Relaxed point defects in YSb4I15 (P-1)

Each is one defect in a periodic cell, named by the atoms that it adds and removes. Nearby atoms may have rearranged, and its site needn't be the most stable one. Unless it was free, the lattice is the bulk crystal's, which may come from another functional.

Sn in place of one Sb atom (I60Sb15SnY4, charge +1), relaxed in r2SCAN+rVV10:
80
Lattice="2.148 13.1309 -0.0837 -8.5977 2.7726 9.7693 17.1977 2.7713 9.7707" pbc="T T T"
I 2.29 6.259 1.8
Sb 2.181 3.159 1.907
I 4.359 13.326 2.081
I 4.281 9.273 3.62
I 0.012 9.401 3.647
Sn 4.306 6.37 3.894
I 0.016 3.278 4.037
I 4.363 3.487 4.133
I 2.152 12.505 5.52
I -2.203 12.573 5.573
I 6.451 12.639 5.624
I 10.703 12.555 5.599
Sb -2.177 9.532 5.759
Sb 2.096 9.571 5.806
Sb 10.764 9.556 5.817
I 2.266 6.44 5.939
I -2.16 6.531 6.023
I 6.312 6.528 5.966
I 10.677 6.501 6.027
I -6.417 2.626 7.618
I 2.11 2.596 7.592
I 6.474 2.6 7.629
I 10.749 2.645 7.625
I -2.141 2.657 7.6
Y -4.314 12.744 7.729
Sb 4.284 12.702 7.756
Y 8.593 12.731 7.765
I 0.011 9.62 7.923
I 12.86 9.616 7.95
I -4.233 9.718 7.956
I 4.244 9.7 7.978
I 8.64 9.71 7.97
I 0.083 5.78 9.485
I 8.579 5.82 9.54
I 12.975 5.782 9.509
I -4.284 5.836 9.557
I 4.324 5.885 9.593
I 17.279 5.909 9.597
Sb 15.038 15.889 9.65
Sb -4.259 2.794 9.735
Sb 2.155 15.887 9.661
Sb 8.607 2.792 9.799
I -6.475 12.846 9.846
I 6.396 12.811 9.864
I -2.193 12.925 9.901
I 2.143 12.863 9.871
I 10.684 12.905 9.939
I 15.038 12.868 9.876
I 2.042 8.983 11.483
I 6.483 8.974 11.483
I 10.765 9.047 11.507
I 15.003 8.974 11.471
I -2.277 9.052 11.568
Y 2.159 5.932 11.7
Sb 6.49 5.971 11.712
Y 15.046 5.953 11.7
I 0.003 16.045 11.811
I 12.894 16.043 11.823
I 4.267 16.059 11.82
I 17.19 16.08 11.806
I 8.641 16.065 11.852
I 0.014 12.155 13.403
I 4.304 12.155 13.45
I 8.538 12.182 13.417
I 12.914 12.165 13.41
Sb 12.884 9.139 13.637
Sb 8.605 9.137 13.659
Sb 0.036 9.168 13.656
I 0.048 6.118 13.849
I 4.294 6.073 13.815
I 8.615 6.13 13.869
I 12.951 6.118 13.859
I 6.429 15.313 15.34
I 10.741 15.393 15.392
Sb 6.448 12.307 15.568
I 6.513 9.267 15.826
I 10.75 9.293 15.776
I 6.403 5.396 17.359
Sb 8.555 15.495 17.502
I 8.573 12.485 17.755

Sn in place of one Sb atom (I120Sb31SnY8, charge -1), relaxed in r2SCAN+rVV10:
160
Lattice="-6.4497 15.9035 9.6855 15.0457 13.1302 -0.083 -15.0497 10.3596 -9.8544" pbc="T T T"
I -8.471 16.638 -8.18
I -4.299 16.543 -8.15
Sb -12.829 13.605 -7.881
I -2.185 23.648 -7.794
I -12.857 10.475 -7.716
I -6.425 19.745 -6.197
I -2.137 19.747 -6.184
I 2.093 19.756 -6.216
I -10.844 19.885 -6.217
Sn -10.735 16.735 -5.979
Sb -6.521 16.736 -5.98
Sb 2.156 16.725 -5.96
I -4.247 26.834 -5.862
I -0.005 26.788 -5.88
I -10.772 13.614 -5.758
I -2.138 13.636 -5.792
I -6.405 13.696 -5.767
I -12.92 22.946 -4.26
I -4.349 22.922 -4.254
I -0.006 22.907 -4.289
I -6.5 9.785 -4.175
I -2.161 9.776 -4.214
I -8.598 22.986 -4.235
I -10.75 9.812 -4.136
Sb -12.873 19.844 -4.093
Sb -0.022 19.896 -4.058
Sb -6.438 6.748 -3.962
Sb -4.3 19.846 -4.043
Sb -17.158 19.877 -4.028
I -6.471 30.007 -3.92
I -2.177 30.002 -3.901
I -8.503 16.878 -3.802
I -4.272 16.894 -3.797
I 0.05 16.853 -3.812
I 4.289 16.878 -3.836
I 8.58 16.875 -3.813
I -12.91 16.905 -3.742
I -15.035 26.147 -2.318
I -10.788 26.113 -2.334
I -6.415 26.105 -2.313
I -2.14 26.145 -2.314
I 2.099 26.114 -2.334
I -8.575 12.968 -2.231
I -4.29 13.023 -2.233
I -0.046 12.975 -2.245
I 4.323 12.964 -2.231
I 8.604 13.013 -2.232
Y -19.345 23.085 -2.1
Sb -10.809 23.055 -2.142
Y -6.459 23.087 -2.109
Sb 2.114 23.067 -2.115
Sb -0.04 9.928 -2.027
Y -8.609 9.958 -2.019
Y 4.289 9.955 -2.016
I -8.638 33.198 -1.966
I -4.263 33.194 -1.96
I -15.101 20.008 -1.89
I -2.15 20.003 -1.895
I -10.77 20.062 -1.886
I -6.387 20.066 -1.87
I 2.114 20.066 -1.866
I 6.504 20.061 -1.874
I -4.318 6.862 -1.821
I -0.047 6.93 -1.793
I -17.18 29.304 -0.358
I -12.84 29.253 -0.414
I -4.292 29.314 -0.365
I 0.035 29.254 -0.381
I -2.092 16.127 -0.319
I 10.788 16.125 -0.322
I -10.71 16.225 -0.266
I -6.429 16.176 -0.257
I 2.182 16.227 -0.263
I 6.457 16.186 -0.281
I -8.553 29.345 -0.349
I -0.001 3.062 -0.198
Sb -12.905 26.237 -0.202
Sb -0.007 26.244 -0.191
Sb -2.158 13.111 -0.105
Sb 10.745 13.115 -0.102
Sb -6.445 13.153 -0.067
Sb 6.454 13.151 -0.059
Sb -17.207 26.293 -0.124
Sb -4.293 26.283 -0.146
I -6.493 36.305 -0.075
I -12.907 23.204 0.022
I -8.628 23.169 0.003
I -0.009 23.213 0.026
I 4.263 23.176 0.014
I 2.107 10.028 0.092
I -2.16 10.079 0.109
I 10.742 10.083 0.113
I -17.246 23.255 0.066
I -4.347 23.269 0.071
I -6.503 10.134 0.154
I 6.387 10.138 0.16
I -6.415 32.462 1.539
I 2.122 6.161 1.604
I -12.952 19.329 1.621
I -8.561 19.327 1.618
I -0.056 19.329 1.629
I 4.33 19.34 1.615
I 8.608 19.397 1.648
I -2.132 32.528 1.571
I -2.214 6.206 1.708
I -4.286 19.397 1.651
Y 12.931 16.306 1.835
Y 2.157 29.435 1.766
Y -10.747 29.46 1.768
Sb -6.419 29.459 1.775
Sb -8.564 16.327 1.855
Y 0.009 16.303 1.855
Sb 4.338 16.33 1.857
I -15.048 26.371 1.976
I -10.768 26.436 1.968
I -6.408 26.417 1.992
I -2.162 26.371 1.986
I 2.127 26.425 1.976
I -4.306 13.243 2.063
I 8.586 13.247 2.063
I -8.556 13.283 2.076
I -0.027 13.293 2.065
I 4.344 13.3 2.077
I 6.396 22.534 3.548
I -4.282 9.382 3.645
I -15.029 22.516 3.558
I -10.746 22.52 3.579
I -6.499 22.539 3.559
I -2.132 22.516 3.56
I 2.157 22.519 3.581
I 0.004 9.365 3.674
Sb -0.012 32.644 3.704
Sb -6.44 19.497 3.813
Sb -2.163 19.516 3.792
Sb 6.46 19.497 3.807
Sb 10.744 19.518 3.791
I 0.051 29.605 3.928
I 4.294 29.551 3.895
I 2.154 16.421 3.97
I -6.442 16.491 4.043
I -2.101 16.477 4.008
I 6.455 16.486 4.038
I -4.293 29.616 3.96
I -4.304 25.749 5.545
I -0.053 25.691 5.513
I 4.286 25.678 5.481
I -6.448 12.617 5.628
I -2.197 12.558 5.592
Sb -8.609 22.674 5.706
Sb 0.012 22.651 5.733
Sb 4.285 22.668 5.706
I -4.308 19.646 5.935
I -8.547 19.634 5.956
I 4.345 19.628 5.959
I -0.022 19.651 5.957
I 6.403 28.881 7.441
I -4.274 15.735 7.54
Sb 6.413 25.839 7.661
I -2.089 22.834 7.894
I 2.139 22.767 7.859

Sn in place of one Sb atom (I120Sb31SnY8, atomic moments summing to 0.7 μB), relaxed in r2SCAN+rVV10:
160
Lattice="-6.4497 15.9035 9.6855 15.0457 13.1302 -0.083 -15.0497 10.3596 -9.8544" pbc="T T T"
I -8.602 16.634 -8.108
I -4.371 16.554 -8.14
Sb -12.847 13.565 -7.898
I -2.173 23.653 -7.797
I -12.841 10.525 -7.69
I -10.801 19.747 -6.218
I -6.443 19.744 -6.203
I -2.147 19.746 -6.182
I 2.088 19.761 -6.213
Sn -10.739 16.725 -5.957
Sb -6.479 16.741 -5.968
Sb 2.157 16.722 -5.958
I 0.006 26.779 -5.873
I -2.152 13.644 -5.796
I -6.409 13.701 -5.762
I -4.24 26.833 -5.847
I -10.729 13.723 -5.727
I -12.908 22.896 -4.294
I -4.353 22.916 -4.254
I -0.012 22.904 -4.285
I -6.505 9.788 -4.174
I -2.161 9.776 -4.205
I -8.608 22.97 -4.223
I -10.749 9.845 -4.142
Sb -17.187 19.878 -4.051
Sb -12.909 19.881 -4.07
Sb -0.016 19.896 -4.062
Sb -6.44 6.749 -3.959
Sb -4.298 19.876 -4.041
I -6.458 30.006 -3.92
I -2.168 30.007 -3.902
I -12.848 16.845 -3.82
I -8.621 16.876 -3.829
I -4.331 16.874 -3.809
I 0.045 16.856 -3.814
I 4.286 16.876 -3.834
I 8.578 16.877 -3.812
I -15.037 26.146 -2.319
I -10.796 26.095 -2.331
I -6.43 26.096 -2.311
I -2.147 26.145 -2.313
I 2.103 26.107 -2.326
I -8.578 12.966 -2.222
I -4.293 13.017 -2.233
I -0.046 12.974 -2.244
I 4.324 12.965 -2.227
I 8.608 13.013 -2.229
Y -19.352 23.091 -2.107
Sb -10.794 23.053 -2.113
Y -6.463 23.088 -2.102
Sb 2.11 23.065 -2.11
Sb -0.04 9.933 -2.028
Y -8.607 9.959 -2.018
Y 4.291 9.958 -2.02
I -8.637 33.197 -1.958
I -4.243 33.196 -1.966
I -15.064 19.981 -1.911
I -2.171 19.995 -1.904
I -10.788 20.051 -1.872
I -6.4 20.065 -1.875
I 2.111 20.065 -1.873
I 6.498 20.065 -1.877
I -4.318 6.864 -1.819
I -0.033 6.932 -1.785
I -17.183 29.311 -0.36
I -12.851 29.257 -0.403
I -4.297 29.313 -0.361
I 0.05 29.257 -0.408
I -2.099 16.129 -0.32
I 10.812 16.127 -0.32
I -10.715 16.218 -0.257
I -6.445 16.177 -0.279
I 2.185 16.225 -0.257
I 6.456 16.182 -0.278
I -8.573 29.356 -0.339
I 0.049 3.101 -0.172
Sb -12.905 26.239 -0.192
Sb -0.011 26.242 -0.19
Sb -2.159 13.111 -0.107
Sb 10.743 13.111 -0.104
Sb -6.443 13.15 -0.062
Sb 6.456 13.151 -0.06
Sb -17.187 26.285 -0.15
Sb -4.298 26.281 -0.144
I -6.486 36.304 -0.079
I -12.912 23.207 0.025
I -8.644 23.159 0.006
I -0.011 23.216 0.026
I 4.26 23.173 0.008
I 2.113 10.039 0.088
I -2.16 10.08 0.109
I 10.742 10.084 0.11
I -17.25 23.27 0.068
I -4.357 23.263 0.07
I -6.503 10.136 0.154
I 6.397 10.133 0.151
I -6.422 32.46 1.538
I -12.953 19.328 1.626
I -8.566 19.327 1.622
I -0.056 19.329 1.627
I 4.333 19.328 1.62
I -2.135 32.531 1.567
I -2.196 6.196 1.711
I 2.206 6.209 1.715
I -4.285 19.396 1.653
I 8.616 19.396 1.651
Y -10.75 29.436 1.772
Y 2.153 29.434 1.768
Sb -6.418 29.459 1.777
Sb -8.564 16.328 1.86
Y 0.007 16.304 1.852
Sb 4.337 16.328 1.86
Y 12.917 16.302 1.853
I -15.056 26.383 1.977
I -10.778 26.427 1.978
I -6.41 26.418 1.994
I -2.163 26.376 1.98
I 2.124 26.426 1.973
I -4.309 13.248 2.063
I 8.589 13.246 2.065
I -8.556 13.285 2.074
I -0.026 13.296 2.059
I 4.343 13.286 2.078
I -4.279 9.382 3.638
I -15.033 22.517 3.562
I -10.74 22.516 3.583
I -6.501 22.536 3.562
I -2.132 22.516 3.562
I 2.156 22.518 3.585
I 6.393 22.532 3.558
I 0.009 9.384 3.661
Sb -0.014 32.645 3.708
Sb -6.44 19.496 3.811
Sb -2.161 19.515 3.79
Sb 6.461 19.493 3.811
Sb 10.74 19.512 3.789
I 0.05 29.605 3.924
I 4.296 29.551 3.892
I 2.155 16.414 3.972
I -6.44 16.489 4.032
I -2.1 16.475 4.005
I 6.458 16.485 4.037
I -4.297 29.618 3.956
I -4.307 25.749 5.546
I -0.052 25.69 5.513
I 4.29 25.676 5.485
I -6.446 12.614 5.625
I -2.2 12.559 5.59
Sb -8.611 22.671 5.708
Sb 0.009 22.651 5.729
Sb 4.287 22.669 5.707
I -4.308 19.647 5.932
I -8.541 19.633 5.964
I -0.019 19.65 5.956
I 4.349 19.628 5.957
I 6.405 28.88 7.443
I -4.273 15.74 7.545
Sb 6.413 25.837 7.657
I -2.099 22.837 7.889
I 2.133 22.769 7.868
